Relaxed crystal structures

PbSnO3 (Fd-3m), relaxed in r2SCAN:
{"group": "Fd-3m", "origin": 2, "cell": {"a": 10.62}, "sites": [["Pb", "16d", 0.5, 0.5, 0.5], ["Sn", "16c", 0, 0, 0], ["O", "48f", 0.3301, 0.125, 0.125]]}

PbLuO2Cl (P21/m), relaxed in r2SCAN:
{"group": "P2_1/m", "cell": {"a": 8.199, "b": 3.823, "c": 6.46, "beta": 107.87}, "sites": [["Lu", "2e", 0.9179, 0.25, 0.1623], ["Pb", "2e", 0.4237, 0.25, 0.1949], ["O", "2e", 0.88, 0.75, -0.0024], ["O", "2e", 0.6384, 0.25, 0.0208], ["Cl", "2e", 0.8444, 0.25, 0.5492]]}

PbThO3 (P21/m), relaxed in r2SCAN:
{"group": "P2_1/m", "cell": {"a": 13.342, "b": 3.877, "c": 7.075, "beta": 107.06}, "sites": [["Pb", "2e", 0.9988, 0.25, 0.7248], ["Pb", "2e", 0.7436, 0.25, 1.0259], ["Th", "2e", 0.2498, 0.25, 0.4339], ["Th", "2e", 0.5044, 0.25, 0.2502], ["O", "2e", 0.3068, 0.75, 0.635], ["O", "2e", 0.4376, 0.25, 0.5492], ["O", "2e", 0.0706, 0.25, 0.45], ["O", "2e", 0.1718, 0.75, 0.2541], ["O", "2e", 0.3118, 0.25, 0.1584], ["O", "2e", 0.4382, 0.75, 0.0495]]}

PbThO3 (P4/nmm), relaxed in r2SCAN:
{"group": "P4/nmm", "origin": 1, "cell": {"a": 3.987, "c": 10.869}, "sites": [["Th", "2c", 0, 0.5, 0.1283], ["Pb", "2c", 0, 0.5, 0.635], ["O", "2a", 0, 0, 0], ["O", "4f", 0, 0, 0.2559]]}

PbCdOCl2 (P21/m), relaxed in r2SCAN:
{"group": "P2_1/m", "cell": {"a": 7.819, "b": 3.866, "c": 8.609, "beta": 108.27}, "sites": [["Pb", "2e", 0.2046, 0.75, 0.5912], ["Cd", "2e", 0.1507, 0.25, 0.201], ["O", "2e", 0.0974, 0.25, 0.4356], ["Cl", "2e", 0.8785, 0.75, 0.1081], ["Cl", "2e", 0.3838, 0.75, 0.2903]]}

PbHfO3 (C2/m), relaxed in r2SCAN:
{"group": "C2/m", "cell": {"a": 12.544, "b": 3.428, "c": 7.177, "beta": 109.86}, "sites": [["Pb", "4i", 0.1195, 0, 0.8867], ["Hf", "4i", 0.3733, 0, 0.5661], ["O", "4i", 0.924, 0, 0.7584], ["O", "4i", 0.5628, 0, 0.6717], ["O", "4i", 0.2159, 0, 0.6103]]}

PbCdOCl2 (Pnma), relaxed in r2SCAN:
{"group": "Pnma", "cell": {"a": 9.313, "b": 3.767, "c": 12.511}, "sites": [["Pb", "4c", -0.038, 0.25, 0.2729], ["Cd", "4c", 0.1427, 0.25, 0.9769], ["O", "4c", -0.0336, 0.25, 0.0985], ["Cl", "4c", 0.3337, 0.75, 1.0284], ["Cl", "4c", 0.6987, 0.75, 0.2202]]}

PbCdOCl2 (C2/m), relaxed in r2SCAN:
{"group": "C2/m", "cell": {"a": 12.636, "b": 3.824, "c": 9.212, "beta": 90.1}, "sites": [["Pb", "4i", 0.7336, 0, 0.8331], ["Cd", "2a", 0, 0, 0], ["Cd", "2d", 0, 0.5, 0.5], ["O", "4i", 0.1679, 0, 0.9544], ["Cl", "4i", 0.4561, 0, 0.7946], ["Cl", "4i", 0.1348, 0, 0.5417]]}

PbMgOCl2 (C2/m), relaxed in r2SCAN:
{"group": "C2/m", "cell": {"a": 12.409, "b": 3.673, "c": 8.891, "beta": 89.48}, "sites": [["Pb", "4i", 0.7313, 0, 0.8292], ["Mg", "2a", 0, 0, 0], ["Mg", "2d", 0, 0.5, 0.5], ["O", "4i", 0.1586, 0, 0.9592], ["Cl", "4i", 0.4684, 0, 0.7979], ["Cl", "4i", 0.1304, 0, 0.5284]]}
